Relaxed structures: I4/mmm In(101) on Fm-3m Au(111)

3 cells of In(101) on 4 of Au(111), with [13-1] along [10-1]; the film is strained by +1.5% and +0.9% in the plane and −1.9% along its normal. The learned potential PET-MAD placed the film on the substrate, for up to three pairs of terminations. DFT then relaxed up to 6 Å on each side of the interface, with the rest of the substrate held and the rest of the film rigid, and the same atoms of each slab alone.

The interface (Au20In15), relaxed in r2SCAN+rVV10:
35
Lattice="5.8147 0 0 -2.9074 5.0357 0 0 0 35.84" pbc="T T F"
Au 0.001 1.676 6.66
Au 2.909 1.676 6.66
Au -1.452 4.194 6.66
Au 1.455 4.194 6.66
Au 1.454 2.514 9.088
Au 4.361 2.514 9.088
Au 0 5.032 9.088
Au 2.908 5.032 9.088
Au 1.454 0.839 11.459
Au 4.361 0.839 11.459
Au 0 3.357 11.459
Au 2.907 3.357 11.459
Au 0.005 1.681 13.803
Au 2.91 1.673 13.819
Au -1.445 4.194 13.798
Au 1.459 4.185 13.804
Au 1.456 2.492 16.237
Au 4.355 2.516 16.203
Au -2.899 5.031 16.152
Au 0.021 5.019 16.209
In 2.897 1.626 18.584
In -0.044 3.329 18.573
In 2.844 4.937 18.876
In 1.89 0.097 21.425
In 4.702 1.822 21.381
In 1.773 3.377 21.438
In 3.723 0.06 24.141
In 0.816 1.739 24.141
In 3.723 3.417 24.141
In 5.674 0.034 26.713
In 2.767 1.712 26.713
In -0.14 3.391 26.713
In 1.809 0.026 29.389
In 4.717 1.705 29.389
In 1.809 3.383 29.389

The strained slab of I4/mmm In(101) alone (In15), relaxed in r2SCAN+rVV10:
15
Lattice="5.8147 0 0 -2.9074 5.0357 0 0 0 24" pbc="T T F"
In 5.568 0.085 6.698
In 2.66 1.764 6.698
In -0.247 3.442 6.698
In 1.682 0.047 9.408
In 4.589 1.726 9.408
In 1.682 3.404 9.408
In 3.636 0.054 11.986
In 0.729 1.733 11.986
In 3.636 3.411 11.986
In 5.587 0.028 14.558
In 2.68 1.706 14.558
In -0.227 3.385 14.558
In 1.722 0.02 17.234
In 4.63 1.699 17.234
In 1.722 3.377 17.234
